Relaxed structures: Cmcm Al2TiO5(010) on P4mm BaTiO3(110)

2 cells of Al2TiO5(010) on 3 of BaTiO3(110), with [100] along [1-11]; the film is strained by +2.2% and −3.7% in the plane and +1.1% along its normal. The learned potential PET-MAD placed the film on the substrate, for up to three pairs of terminations. DFT then relaxed up to 6 Å on each side of the interface, with the rest of the substrate held and the rest of the film rigid, and the same atoms of each slab alone.

The interface (32 Al, 21 Ba, 143 O and 37 Ti atoms), relaxed in r2SCAN+rVV10:
233
Lattice="4.0379 5.6231 0 -8.0758 5.6231 0 0 0 51.2" pbc="T T F"
O -6.103 7.019 6.514
O -2.065 7.019 6.514
O 1.973 7.019 6.514
Ba -4.04 5.618 7.536
Ba -0.002 5.618 7.536
Ba -4.04 11.241 7.536
O -4.111 2.929 7.697
O -0.074 2.929 7.697
O -4.111 8.552 7.697
Ti -1.979 2.592 7.778
Ti -6.017 8.215 7.778
Ti -1.979 8.215 7.778
O -6.12 4.353 9.021
O -2.082 4.353 9.021
O 1.956 4.353 9.021
O -2.053 1.456 9.185
O -6.091 7.079 9.185
O -2.053 7.079 9.185
Ba 0.016 2.79 10.535
Ti -5.972 5.542 10.491
Ti -1.935 5.542 10.491
Ti 2.103 5.542 10.491
O -4.129 5.612 10.489
O -0.091 5.612 10.489
O 3.947 5.612 10.489
Ba -4.022 8.413 10.535
Ba 0.016 8.413 10.535
O -2.063 4.217 11.917
O 1.974 4.217 11.917
O -6.101 7.029 11.917
O -2.063 7.029 11.917
O 1.974 7.029 11.917
O -2.063 9.841 11.917
Ti -1.951 2.812 13.323
O -0.085 2.812 13.323
Ba -8.063 5.623 13.323
Ba -4.025 5.623 13.323
Ba 0.013 5.623 13.323
Ti -5.989 8.435 13.323
O -4.123 8.435 13.323
Ti -1.951 8.435 13.323
O -0.085 8.435 13.323
O -2.063 4.217 14.728
O 1.974 4.217 14.728
O -6.101 7.029 14.728
O -2.063 7.029 14.728
O 1.974 7.029 14.728
O -2.063 9.841 14.728
Ba -4.025 2.812 16.134
Ba 0.013 2.812 16.134
Ti -5.989 5.623 16.134
O -4.123 5.623 16.134
Ti -1.951 5.623 16.134
O -0.085 5.623 16.134
Ti 2.087 5.623 16.134
O 3.953 5.623 16.134
Ba -4.025 8.435 16.134
O -2.063 4.217 17.54
O 1.974 4.217 17.54
O -6.101 7.029 17.54
O -2.063 7.029 17.54
O 1.974 7.029 17.54
O -2.063 9.841 17.54
Ti -1.951 2.812 18.946
O -0.085 2.812 18.946
Ba -8.063 5.623 18.946
Ba -4.025 5.623 18.946
Ba 0.013 5.623 18.946
Ti -5.989 8.435 18.946
O -4.123 8.435 18.946
Ti -1.951 8.435 18.946
O -0.085 8.435 18.946
O -2.064 1.466 20.304
O 1.992 4.221 20.289
O -2.087 4.252 20.349
O -2.102 7.082 20.34
O -6.083 7.032 20.43
O -2.06 9.856 20.428
Ba -3.972 2.804 21.686
O -0.095 5.648 21.688
Ti 2.109 5.564 21.743
Ba 0.035 2.771 21.801
Ti -1.929 5.539 21.751
Ti -6.015 5.614 21.796
O 3.979 5.64 21.755
Ba -4.07 8.409 21.762
O -4.169 5.627 21.859
O 1.985 4.28 22.992
O 1.924 7.018 23.133
O -2.037 4.324 23.155
O -2.021 7.058 23.184
O -2.218 9.835 23.32
O -6.114 6.962 23.362
O -0.13 2.783 24.441
Ti -1.687 8.4 24.374
O -3.958 2.947 24.526
Ba 0.083 5.41 24.49
Ti -1.998 2.548 24.629
Ba 3.725 5.207 24.733
Ba -3.828 5.756 24.761
Ti -6.487 7.672 25.069
O -4.922 8.434 25.568
O 2.031 6.875 25.841
O -6.123 5.986 25.87
O -2.366 7.765 25.882
O -2.173 3.573 26.509
O 1.526 4.35 26.58
O 0.262 1.834 26.694
O -0.583 5.941 26.773
Al -5.132 9.151 27.365
Al -1.831 7.028 27.481
Ti -1.232 2.272 27.575
O -3.203 5.735 27.622
Al -6.773 6.198 27.598
Al -3.499 4.018 27.651
O -3.851 10.348 27.69
Ti 0.617 5.213 27.894
O -0.703 8.429 27.938
O -5.668 7.626 28.083
O -5.478 5.235 28.585
O 1.719 6.665 28.635
O -3.102 7.915 28.592
O -0.309 3.725 28.713
O 0.242 1.245 29.112
O 2.144 4.21 29.13
O -2.721 3.473 29.151
O -0.805 6.228 29.208
Ti -4.278 6.59 29.262
Ti -2.266 9.377 29.328
Al 1.305 2.657 29.612
Al 3.26 5.501 29.631
Al 0.229 7.674 29.606
Al -1.655 4.77 29.729
O -3.175 5.762 30.481
O -5.361 7.349 30.549
O -1.128 8.675 30.539
O -3.446 10.096 30.496
O 0.709 7.311 31.35
O 0.81 3.003 31.355
O -1.323 4.489 31.416
O 2.849 5.838 31.37
Al -2.697 5.454 32.25
Al -5.865 7.663 32.25
Al -0.678 8.266 32.25
Al -3.846 10.475 32.25
Ti -0.242 3.749 32.663
O -3.82 4.129 32.736
O -6.758 6.175 32.737
Ti 1.777 6.561 32.663
O -1.801 6.941 32.736
O -4.739 8.986 32.737
O -4.28 6.558 33.165
O -2.261 9.369 33.165
O -1.253 2.345 33.452
O 0.766 5.156 33.452
O 1.226 2.728 33.883
O -1.712 4.768 33.883
O 3.245 5.54 33.883
O 0.307 7.58 33.883
Ti -5.289 5.151 33.955
Ti -3.27 7.962 33.955
Al 0.335 1.238 34.37
Al -2.835 3.445 34.367
Al 2.354 4.05 34.37
Al -0.816 6.257 34.367
O -4.193 4.439 35.255
O -6.384 5.87 35.254
O -2.174 7.25 35.255
O -4.365 8.681 35.254
O -0.154 1.625 36.082
O -2.348 3.059 36.082
O 1.865 4.437 36.082
O -0.329 5.87 36.082
Al -3.706 4.048 36.967
Al -6.874 6.258 36.967
Al -1.687 6.86 36.967
Al -4.855 9.069 36.967
Ti -1.251 2.344 37.38
Ti 0.768 5.155 37.38
O -2.81 5.535 37.453
O -5.748 7.58 37.455
O -0.791 8.347 37.453
O -3.729 10.392 37.455
O -5.289 5.152 37.882
O -3.27 7.964 37.882
O -0.243 3.75 38.169
O 1.776 6.562 38.169
O 0.217 1.322 38.6
O -2.721 3.363 38.6
O 2.236 4.134 38.6
O -0.702 6.174 38.6
Ti -4.28 6.557 38.672
Ti -2.261 9.368 38.672
Al 1.345 2.644 39.087
Al -1.826 4.851 39.085
Al 3.364 5.456 39.087
Al 0.193 7.663 39.085
O -3.207 5.828 39.943
O -5.352 7.288 39.944
O -1.188 8.64 39.943
O -3.333 10.099 39.944
O 0.88 2.98 40.837
O -1.36 4.512 40.831
O 2.899 5.792 40.837
O 0.659 7.323 40.831
Al -2.798 5.528 41.66
Al -5.76 7.586 41.662
Al -0.779 8.34 41.66
Al -3.741 10.397 41.662
Ti -0.242 3.748 42.075
O -3.765 4.093 42.117
O -6.818 6.215 42.13
Ti 1.776 6.56 42.075
O -1.746 6.904 42.117
O -4.799 9.027 42.13
O -4.279 6.56 42.659
O -2.26 9.371 42.659
O -1.26 2.348 42.844
O 0.759 5.16 42.844
O 1.123 2.794 43.512
O -1.619 4.708 43.495
O 3.142 5.606 43.512
O 0.4 7.52 43.495
Al 0.429 1.163 43.669
Al -2.929 3.517 43.656
Al 2.448 3.974 43.669
Ti -5.289 5.152 43.66
Al -0.91 6.329 43.656
Ti -3.27 7.964 43.66
O -4.103 4.355 44.686
O -6.468 5.951 44.694
O -2.084 7.166 44.686
O -4.449 8.763 44.694

The strained slab of Cmcm Al2TiO5(010) alone (32 Al, 80 O and 16 Ti atoms), relaxed in r2SCAN+rVV10:
128
Lattice="4.0379 5.6231 0 -8.0758 5.6231 0 0 0 32" pbc="T T F"
O -0.21 1.624 6.942
O -0.277 5.866 6.94
O -2.542 3.224 7.004
O 2.053 4.266 7.006
Ti -1.362 2.416 8.023
Ti 0.873 5.075 8.023
Al -7.129 6.436 7.955
Al -1.436 6.678 7.95
Al -3.706 4.041 8.075
Al -4.86 9.072 8.078
O -2.851 5.659 8.21
O -5.714 7.455 8.214
O -0.946 8.352 8.184
O -3.588 10.388 8.197
O -5.111 5.03 8.896
O -3.454 8.082 8.896
O -0.246 3.746 9.016
O 1.774 6.557 9.019
O 0.227 1.307 9.56
O -2.796 3.409 9.561
O 2.307 4.08 9.564
O -0.715 6.185 9.556
Ti -4.28 6.555 9.622
Ti -2.26 9.366 9.609
Al 1.246 2.695 10.029
Al -1.729 4.792 10.027
Al 3.273 5.528 10.034
Al 0.288 7.578 10.034
O -3.139 5.822 10.868
O -5.42 7.287 10.869
O -1.166 8.567 10.861
O -3.355 10.164 10.863
O 0.838 3.022 11.744
O -1.319 4.465 11.742
O 2.844 5.815 11.746
O 0.711 7.294 11.746
Al -2.695 5.45 12.611
Al -5.863 7.659 12.612
Al -0.676 8.261 12.611
Al -3.845 10.471 12.612
Ti -0.24 3.745 13.025
Ti 1.779 6.557 13.025
O -3.819 4.125 13.098
O -6.756 6.17 13.099
O -1.8 6.936 13.098
O -4.737 8.982 13.099
O -4.279 6.553 13.527
O -2.26 9.365 13.527
O -1.252 2.34 13.814
O 0.767 5.152 13.814
O 1.228 2.724 14.245
O -1.71 4.764 14.244
O 3.247 5.535 14.245
O 0.308 7.576 14.244
Ti -5.288 5.146 14.317
Ti -3.269 7.958 14.317
Al 0.336 1.234 14.731
Al -2.834 3.441 14.729
Al 2.355 4.045 14.731
Al -0.815 6.252 14.729
O -4.192 4.434 15.617
O -6.383 5.865 15.616
O -2.173 7.246 15.617
O -4.364 8.677 15.616
O -0.153 1.621 16.444
O -2.347 3.054 16.444
O 1.866 4.433 16.444
O -0.328 5.866 16.444
Al -3.705 4.044 17.328
Al -6.873 6.253 17.329
Al -1.686 6.855 17.328
Al -4.854 9.065 17.329
Ti -1.25 2.339 17.742
Ti 0.769 5.151 17.742
O -2.809 5.531 17.815
O -5.747 7.576 17.816
O -0.79 8.342 17.815
O -3.728 10.387 17.816
O -5.288 5.148 18.244
O -3.269 7.959 18.244
O -0.242 3.746 18.531
O 1.777 6.557 18.531
O 0.218 1.318 18.962
O -2.72 3.358 18.961
O 2.237 4.13 18.962
O -0.701 6.17 18.961
Ti -4.279 6.552 19.034
Ti -2.26 9.364 19.034
Al 1.346 2.64 19.448
Al -1.824 4.847 19.446
Al 3.365 5.451 19.448
Al 0.195 7.658 19.446
O -3.205 5.824 20.305
O -5.351 7.284 20.306
O -1.187 8.636 20.305
O -3.332 10.095 20.306
O 0.881 2.976 21.198
O -1.358 4.507 21.193
O 2.9 5.787 21.198
O 0.661 7.319 21.193
Al -2.796 5.524 22.022
Al -5.758 7.581 22.024
Al -0.777 8.335 22.022
Al -3.739 10.393 22.024
Ti -0.241 3.744 22.437
Ti 1.778 6.555 22.437
O -3.764 4.088 22.478
O -6.816 6.211 22.491
O -1.745 6.9 22.478
O -4.798 9.022 22.491
O -4.277 6.555 23.02
O -2.258 9.367 23.02
O -1.259 2.344 23.206
O 0.76 5.155 23.206
O 1.124 2.79 23.874
O -1.618 4.704 23.857
O 3.143 5.602 23.874
O 0.401 7.516 23.857
Al 0.431 1.158 24.031
Al -2.927 3.513 24.017
Al 2.45 3.97 24.031
Ti -5.287 5.148 24.022
Al -0.908 6.324 24.017
Ti -3.268 7.959 24.022
O -4.102 4.35 25.048
O -2.083 7.162 25.048
O -6.467 5.947 25.056
O -4.448 8.759 25.056
